Relaxed structures: I4/mmm Bi2O2Te(103) on Fd-3m Ge(110)

2 cells of Bi2O2Te(103) on 3 of Ge(110), with [010] along [1-10]; the film is strained by +0.5% and −2.6% in the plane and +1.1% along its normal. The learned potential PET-MAD placed the film on the substrate, for up to three pairs of terminations. DFT then relaxed up to 6 Å on each side of the interface, with the rest of the substrate held and the rest of the film rigid, and the same atoms of each slab alone.

The interface (32 Bi, 66 Ge, 6 H, 32 O and 16 Te atoms), relaxed in r2SCAN+rVV10:
152
Lattice="4.0008 0 0 0 16.974 0 0 0 60.48" pbc="T T F"
H 0.011 1.942 7.635
H 2.002 5.136 7.631
H 0.011 7.6 7.635
H 2.002 10.793 7.631
H 0.011 13.258 7.635
H 2.002 16.451 7.631
Ge 0.004 2.852 8.877
Ge 2.004 4.229 8.876
Ge 0.004 8.509 8.877
Ge 2.004 9.887 8.876
Ge 0.004 14.168 8.877
Ge 2.004 15.545 8.876
Ge 2.004 0.001 10.848
Ge 0.004 1.418 10.848
Ge 2.004 5.659 10.848
Ge 0.004 7.076 10.848
Ge 2.004 11.317 10.848
Ge 0.004 12.734 10.848
Ge 2.003 4.246 12.85
Ge 2.003 9.904 12.85
Ge 2.003 15.562 12.85
Ge 0.002 2.829 12.85
Ge 0.002 8.487 12.85
Ge 0.002 14.145 12.85
Ge 2 0 14.851
Ge 0 1.415 14.851
Ge 2 5.658 14.851
Ge 0 7.072 14.851
Ge 2 11.316 14.851
Ge 0 12.73 14.851
Ge 0 2.829 16.851
Ge 2 4.244 16.851
Ge 0 8.487 16.851
Ge 2 9.902 16.851
Ge 0 14.145 16.851
Ge 2 15.559 16.851
Ge 2 0 18.852
Ge 0 1.415 18.852
Ge 2 5.658 18.852
Ge 0 7.072 18.852
Ge 2 11.316 18.852
Ge 0 12.73 18.852
Ge 0 2.829 20.852
Ge 2 4.244 20.852
Ge 0 8.487 20.852
Ge 2 9.902 20.852
Ge 0 14.145 20.852
Ge 2 15.559 20.852
Ge 2 0 22.852
Ge 0 1.415 22.852
Ge 2 5.658 22.852
Ge 0 7.072 22.852
Ge 2 11.316 22.852
Ge 0 12.73 22.852
Ge 2.001 4.185 24.812
Ge 0 8.563 24.768
Ge 2 9.928 24.812
Ge 0 2.765 24.938
Ge 0 14.132 24.89
Ge 2 15.569 24.907
Ge 2 5.821 26.593
Ge 0 7.154 26.714
Ge 2 11.242 26.842
Ge 0 12.646 26.856
Ge 0 1.366 27.041
Ge 2.001 16.921 27.004
Ge 2.001 4.53 28.574
Ge 0.001 3.227 28.706
Ge 0 8.534 28.704
Ge 2.001 15.254 28.831
Ge 2 9.959 28.925
Ge 0 13.855 28.975
O 0.001 3.308 30.577
Te 0.001 7.161 31.088
Bi 2.002 4.864 31.303
O 2.001 12.281 31.41
Te 2.002 15.919 31.441
Bi 2.003 10.201 31.834
Bi 0.001 13.247 31.787
Bi 0.001 1.485 31.886
O 2.002 2.376 32.588
O 0.003 10.9 32.608
O 0.002 1.239 34.115
O 2.002 9.724 34.229
Te 0.002 4.895 34.666
Bi 2.002 2.192 34.819
Bi 2.002 7.456 34.774
Te 2.002 13.396 34.848
Bi 0.002 15.931 34.791
Bi 0.002 10.607 34.919
O 0.001 8.357 35.534
O 2.002 16.875 35.525
O 2.002 7.12 36.983
O 0.002 15.607 36.983
Bi 2.001 4.886 37.612
Bi 0.001 13.373 37.612
Te 0.002 2.208 37.721
Te 2.002 10.695 37.721
Bi 0.002 7.983 37.82
Bi 2.002 16.47 37.82
O 0.001 5.768 38.456
O 2.001 14.255 38.456
O 2.002 4.465 39.914
O 0.002 12.952 39.914
Bi 2.001 2.23 40.543
Bi 0.001 10.717 40.543
Te 2.002 8.04 40.652
Te 0.002 16.527 40.652
Bi 0.002 5.327 40.751
Bi 2.002 13.814 40.751
O 0.001 3.113 41.386
O 2.001 11.6 41.386
O 2.002 1.81 42.845
O 0.002 10.296 42.845
Bi 0.001 8.062 43.474
Bi 2.001 16.549 43.474
Te 2.002 5.385 43.583
Te 0.002 13.872 43.583
Bi 0.002 2.672 43.682
Bi 2.002 11.159 43.682
O 0.001 0.457 44.317
O 2.001 8.944 44.317
O 0.002 7.641 45.775
O 2.002 16.128 45.775
Bi 0.001 5.407 46.405
Bi 2.001 13.894 46.405
Te 2.002 2.729 46.514
Te 0.002 11.216 46.514
Bi 0.002 0.017 46.613
Bi 2.002 8.504 46.613
O 2.001 6.289 47.248
O 0.001 14.776 47.248
O 0.001 4.938 48.678
O 2.002 13.425 48.678
Bi 0 2.752 49.218
Bi 2 11.239 49.218
Te 2.011 0.04 49.435
Te 0.01 8.527 49.435
Bi 2.008 5.837 49.637
Bi 0.008 14.324 49.637
O 1.999 3.563 50.126
O 4 12.05 50.126
O 3.995 2.356 51.547
O 1.994 10.843 51.547
Bi 3.971 0.189 52.11
Bi 1.97 8.676 52.11
Bi 1.993 3.212 52.337
Te 3.998 5.83 52.26
Bi 3.994 11.699 52.337
Te 1.997 14.317 52.26
O 1.993 1.038 52.873
O 3.994 9.525 52.873

The strained slab of I4/mmm Bi2O2Te(103) alone (32 Bi, 32 O and 16 Te atoms), relaxed in r2SCAN+rVV10:
80
Lattice="4.0008 0 0 0 16.974 0 0 0 34.56" pbc="T T F"
O 3.968 3.875 6.463
O 2.034 12.363 6.465
Bi 3.959 1.687 7.054
Te 0.046 7.607 7.137
Bi 2.044 10.174 7.056
Te 1.957 16.093 7.136
Bi 1.782 4.726 7.261
Bi 0.218 13.214 7.263
O 1.959 2.565 7.864
O 0.043 11.053 7.865
O 3.977 1.351 9.262
O 2.026 9.837 9.264
Bi 2.015 7.565 9.776
Bi 3.985 16.053 9.776
Te 0.073 4.877 9.933
Te 1.933 13.365 9.934
Bi 1.974 2.155 10.157
Bi 0.028 10.642 10.158
O 0.024 8.46 10.719
O 1.98 16.948 10.719
O 2.003 7.122 12.159
O 0.003 15.609 12.159
Bi 2.002 4.888 12.789
Bi 0.001 13.375 12.789
Te 0.003 2.21 12.898
Te 2.003 10.697 12.898
Bi 0.002 7.985 12.996
Bi 2.003 16.472 12.996
O 0.001 5.77 13.632
O 2.002 14.257 13.632
O 2.003 4.467 15.09
O 0.003 12.954 15.09
Bi 2.002 2.233 15.72
Bi 0.001 10.72 15.72
Te 2.003 8.042 15.828
Te 0.003 16.529 15.828
Bi 0.002 5.33 15.927
Bi 2.003 13.817 15.927
O 0.001 3.115 16.563
O 2.002 11.602 16.563
O 2.003 1.812 18.021
O 0.003 10.299 18.021
Bi 0.001 8.064 18.65
Bi 2.002 16.551 18.65
Te 2.003 5.387 18.759
Te 0.003 13.874 18.759
Bi 0.002 2.674 18.858
Bi 2.003 11.161 18.858
O 0.001 0.46 19.494
O 2.002 8.947 19.494
O 0.003 7.644 20.952
O 2.003 16.131 20.952
Bi 0.001 5.409 21.581
Bi 2.002 13.896 21.581
Te 2.003 2.732 21.69
Te 0.003 11.219 21.69
Bi 0.002 0.019 21.789
Bi 2.003 8.506 21.789
O 2.002 6.291 22.425
O 0.001 14.778 22.425
O 0.002 4.94 23.854
O 2.002 13.427 23.854
Bi 0 2.754 24.395
Bi 2.001 11.241 24.395
Te 2.011 0.042 24.612
Te 0.011 8.529 24.612
Bi 2.009 5.84 24.813
Bi 0.009 14.326 24.813
O 2 3.565 25.302
O 0 12.052 25.302
O 3.995 2.358 26.723
O 1.995 10.845 26.723
Bi 3.971 0.191 27.287
Bi 1.971 8.678 27.287
Te 3.998 5.832 27.436
Te 1.998 14.319 27.436
Bi 1.994 3.214 27.513
Bi 3.994 11.701 27.513
O 1.994 1.04 28.049
O 3.994 9.527 28.049
